Relaxed structures: Fm-3m Al(111) on R-3m TlBiS2(0001)

9 cells of Al(111) on 4 of TlBiS2(0001), with [01-1] along [1-210]; the film is strained by −2.8% and −2.8% in the plane and +2.3% along its normal. The learned potential PET-MAD placed the film on the substrate, for up to three pairs of terminations. DFT then relaxed up to 6 Å on each side of the interface, with the rest of the substrate held and the rest of the film rigid, and the same atoms of each slab alone.

The interface (Al54Bi12S24Tl12), relaxed in r2SCAN+rVV10:
102
Lattice="-8.201 0 0 4.1005 -7.1023 0 0 0 50.4" pbc="T T F"
Tl -2.105 -3.583 7.157
Tl -4.155 -0.032 7.157
S -0.07 -4.772 8.999
S -2.12 -1.221 8.999
S -4.048 -4.698 9.053
S -6.098 -1.146 9.053
Bi -2.069 -5.924 10.585
Bi 2.037 -5.92 10.594
Bi -4.119 -2.373 10.585
Bi -0.014 -2.369 10.594
S 1.984 -3.586 12.14
S -0.066 -0.035 12.14
S 0.065 -7.059 12.178
S -1.985 -3.508 12.178
Tl -4.101 -4.735 14.274
Tl 0 -4.735 14.274
Tl -6.151 -1.184 14.274
Tl -2.05 -1.184 14.274
S -2.05 -5.919 16.38
S 2.05 -5.919 16.38
S -4.101 -2.367 16.38
S 0 -2.367 16.38
Bi -2.05 -3.551 17.949
Bi 2.05 -3.551 17.949
Bi -4.101 0 17.949
Bi 0 0 17.949
S -4.101 -4.735 19.519
S 0 -4.735 19.519
S -6.151 -1.184 19.519
S -2.05 -1.184 19.519
Tl -2.05 -5.919 21.625
Tl 2.05 -5.919 21.625
Tl -4.101 -2.367 21.625
Tl 0 -2.367 21.625
S -4.063 -7.099 23.74
S -2.066 -3.573 23.734
S -6.105 -3.543 23.75
S -4.118 -0.022 23.733
Bi -4.089 -4.729 25.295
Bi 0.034 -4.726 25.331
Bi -6.136 -1.181 25.297
Bi -2.016 -1.174 25.322
S -2.003 -5.909 26.905
S 2.046 -5.931 26.858
S -4.074 -2.366 26.88
S -0.005 -2.382 26.859
Tl 0.078 -7.081 28.608
Tl -1.982 -3.522 28.613
Al -3.728 -5.306 31.404
Al 1.747 -5.296 31.396
Al -5.098 -2.936 31.409
Al 0.381 -2.93 31.422
Al -6.467 -0.566 31.427
Al -0.987 -0.562 31.396
Al -0.993 -5.299 31.488
Al -2.363 -2.924 31.508
Al -3.725 -0.571 31.508
Al 3.05 -6.055 33.826
Al 1.682 -3.69 33.824
Al 0.316 -1.322 33.826
Al -2.421 -6.059 33.851
Al 0.321 -6.052 33.868
Al -3.789 -3.687 33.857
Al -1.046 -3.689 33.869
Al -5.153 -1.327 33.862
Al -2.413 -1.319 33.871
Al -3.853 -6.805 36.187
Al -1.119 -6.805 36.187
Al 1.614 -6.805 36.187
Al -5.22 -4.438 36.187
Al -2.486 -4.438 36.187
Al 0.247 -4.438 36.187
Al -6.587 -2.07 36.187
Al -3.853 -2.07 36.187
Al -1.12 -2.07 36.187
Al -3.853 -5.227 38.537
Al -1.119 -5.227 38.537
Al 1.614 -5.227 38.537
Al -5.22 -2.859 38.537
Al -2.486 -2.859 38.537
Al 0.247 -2.859 38.537
Al -6.587 -0.492 38.537
Al -3.853 -0.492 38.537
Al -1.119 -0.492 38.537
Al -2.483 -6.014 40.889
Al 0.251 -6.014 40.889
Al 2.985 -6.014 40.889
Al -3.85 -3.647 40.889
Al -1.116 -3.647 40.889
Al 1.618 -3.647 40.889
Al -5.216 -1.279 40.889
Al -2.483 -1.279 40.889
Al 0.251 -1.279 40.889
Al -3.853 -6.803 43.259
Al -1.119 -6.803 43.259
Al 1.614 -6.803 43.259
Al -5.22 -4.436 43.259
Al -2.486 -4.436 43.259
Al 0.248 -4.436 43.259
Al -6.587 -2.068 43.259
Al -3.853 -2.068 43.259
Al -1.119 -2.068 43.259

The strained slab of Fm-3m Al(111) alone (Al54), relaxed in r2SCAN+rVV10:
54
Lattice="-8.201 0 0 4.1005 -7.1023 0 0 0 25.6" pbc="T T F"
Al -3.647 -5.341 6.876
Al -0.913 -5.341 6.876
Al 1.82 -5.341 6.876
Al -5.014 -2.974 6.876
Al -2.28 -2.974 6.876
Al 0.453 -2.974 6.876
Al -6.381 -0.606 6.876
Al -3.647 -0.606 6.876
Al -0.913 -0.606 6.876
Al -2.337 -6.098 9.284
Al 0.397 -6.098 9.284
Al 3.131 -6.098 9.284
Al -3.703 -3.73 9.284
Al -0.97 -3.73 9.284
Al 1.764 -3.731 9.284
Al -5.07 -1.363 9.284
Al -2.336 -1.363 9.284
Al 0.397 -1.363 9.284
Al -3.759 -6.855 11.622
Al -1.025 -6.855 11.622
Al 1.708 -6.855 11.622
Al -5.126 -4.488 11.622
Al -2.392 -4.488 11.622
Al 0.341 -4.488 11.622
Al -6.493 -2.12 11.622
Al -3.759 -2.12 11.622
Al -1.025 -2.12 11.622
Al -3.759 -5.277 13.972
Al -1.025 -5.277 13.972
Al 1.708 -5.277 13.972
Al -5.126 -2.91 13.972
Al -2.392 -2.91 13.972
Al 0.342 -2.91 13.972
Al -6.493 -0.542 13.972
Al -3.759 -0.542 13.972
Al -1.025 -0.542 13.972
Al -2.389 -6.064 16.324
Al 0.345 -6.064 16.324
Al 3.079 -6.064 16.324
Al -3.756 -3.697 16.324
Al -1.022 -3.697 16.324
Al 1.712 -3.697 16.324
Al -5.122 -1.33 16.324
Al -2.389 -1.33 16.324
Al 0.345 -1.33 16.324
Al -3.759 -6.853 18.694
Al -1.025 -6.853 18.694
Al 1.708 -6.853 18.694
Al -5.126 -4.486 18.694
Al -2.392 -4.486 18.694
Al 0.342 -4.486 18.694
Al -6.492 -2.119 18.694
Al -3.759 -2.119 18.694
Al -1.025 -2.119 18.694
